Relaxed structures from a DFT study of H2O adsorbed on fluorinated α-Al2O3(0001), with 5.1 terminal F and 5.1 bridging F per nm²

They can include metastable forms and reference structures, such as a clean host or a free molecule. Learned potentials proposed many of the starting structures, and made any amorphous part.

A slab (Al56F28H2O71), relaxed in r2SCAN+rVV10 with the first 42 atoms held:
157
Lattice="12.5758 0 0 -6.2879 10.891 0 0 0 28" pbc="T T F"
F 8.126 1.446 5.001
F 3.639 3.002 5.001
F -0.848 4.56 5
F 7.23 6.113 5.001
F 2.74 7.672 5
F -1.755 9.225 5
F 6.331 10.783 5
Al 0.031 0.167 6.603
Al 8.114 1.724 6.604
Al 3.624 3.28 6.603
Al -0.867 4.836 6.604
Al 7.217 6.391 6.604
Al 2.726 7.947 6.604
Al -1.766 9.503 6.603
F 8.436 0.029 7.319
F 3.944 1.585 7.319
F -0.547 3.14 7.318
F 7.538 4.697 7.318
F 3.046 6.253 7.318
F -1.444 7.808 7.318
F 6.639 9.364 7.318
O 11.106 0.622 7.385
O 1.325 1.072 7.357
O 6.614 2.178 7.385
O 9.409 2.628 7.357
O 2.123 3.734 7.385
O 4.918 4.184 7.357
O -2.368 5.29 7.385
O 0.427 5.74 7.357
O 5.716 6.846 7.385
O -4.065 7.295 7.357
O 1.225 8.402 7.385
O 4.02 8.852 7.357
O -3.267 9.957 7.385
O -0.472 10.407 7.357
Al 5.508 1.033 8.221
Al 1.017 2.589 8.221
Al 9.102 4.145 8.221
Al 4.61 5.701 8.221
Al 0.118 7.257 8.221
Al -4.372 8.813 8.221
Al 3.712 10.369 8.221
Al 2.664 0.47 8.541
Al 10.748 2.028 8.54
Al 6.257 3.584 8.543
Al 1.762 5.136 8.545
Al -2.728 6.692 8.545
Al 5.358 8.248 8.54
Al 0.865 9.803 8.543
O 4.29 0.11 9.469
O 6.814 0.526 9.488
O 9.612 0.898 9.465
O -0.202 1.665 9.469
O 2.323 2.082 9.489
O 5.12 2.456 9.468
O 7.882 3.22 9.464
O 10.409 3.634 9.487
O 0.625 4.01 9.471
O 3.391 4.777 9.47
O 5.914 5.196 9.487
O 8.713 5.566 9.466
O -1.101 6.334 9.469
O 1.423 6.747 9.488
O 4.221 7.124 9.468
O 6.98 7.895 9.46
O -3.065 8.31 9.481
O -0.271 8.679 9.471
O 2.492 9.443 9.469
O 5.015 9.861 9.489
O -4.762 10.238 9.467
Al 0.015 0.01 10.291
Al 8.103 1.569 10.284
Al 3.61 3.123 10.296
Al -0.889 4.679 10.307
Al 7.204 6.24 10.3
Al 2.708 7.783 10.292
Al -1.783 9.341 10.298
Al 5.375 1.031 10.818
Al 0.884 2.589 10.82
Al 8.968 4.147 10.829
Al 4.486 5.694 10.822
Al -0.027 7.249 10.83
Al -4.503 8.813 10.815
Al 3.581 10.361 10.814
O 8.355 0.132 11.647
O 11.152 0.51 11.631
O 6.659 2.073 11.631
O 9.185 2.482 11.646
O 2.171 3.624 11.632
O 7.452 4.804 11.637
O -2.309 5.172 11.625
O 5.766 6.734 11.633
O 8.282 7.174 11.62
O 1.272 8.29 11.633
O 6.558 9.478 11.648
O -3.219 9.856 11.628
O -0.693 10.265 11.649
O 1.103 0.932 11.652
O 3.866 1.695 11.655
O -0.624 3.247 11.663
O 4.699 4.039 11.656
O 0.205 5.595 11.655
O 2.969 6.36 11.652
O -1.536 7.913 11.663
O 3.798 8.709 11.658
Al 2.731 0.57 12.581
Al 10.815 2.126 12.571
Al 6.343 3.692 12.593
Al 1.825 5.234 12.577
Al -2.698 6.774 12.622
Al 5.436 8.336 12.57
Al 0.926 9.898 12.57
Al 12.47 0.002 12.881
Al 7.958 1.565 12.866
Al 3.482 3.12 12.889
Al -1.044 4.67 12.912
Al 7.103 6.224 12.902
Al 2.582 7.774 12.884
Al -1.916 9.337 12.888
O 6.875 0.412 13.732
O 2.37 1.979 13.74
O 5.969 5.089 13.737
F 8.671 5.775 13.669
O 1.478 6.641 13.737
O 5.075 9.748 13.744
F 9.54 1 13.763
O -0.427 1.505 13.767
F 5.042 2.566 13.818
O 7.673 3.058 13.784
O 10.454 3.507 13.766
F 0.548 4.119 13.815
O 3.171 4.632 13.765
O -1.309 6.191 13.773
F 4.144 7.236 13.81
O 6.759 7.75 13.758
O -3.017 8.223 13.751
F -0.339 8.797 13.804
O 2.271 9.286 13.775
F -4.835 10.349 13.8
O -2.21 10.861 13.763
Al 5.373 0.875 14.503
Al 0.862 2.427 14.504
Al 4.469 5.541 14.507
Al -0.023 7.1 14.511
Al -4.524 8.643 14.522
Al 3.566 10.211 14.452
Al 9.004 3.692 14.766
F 8.799 4.816 15.966
F 3.505 10.709 16.039
F 5.42 1.132 16.116
O 9.217 2.374 16.105
F 0.793 2.663 16.119
F 4.437 5.807 16.117
F -0.005 7.385 16.118
F -4.585 8.956 16.122
H 9.454 1.42 16.156
H 9.1 2.735 16.991
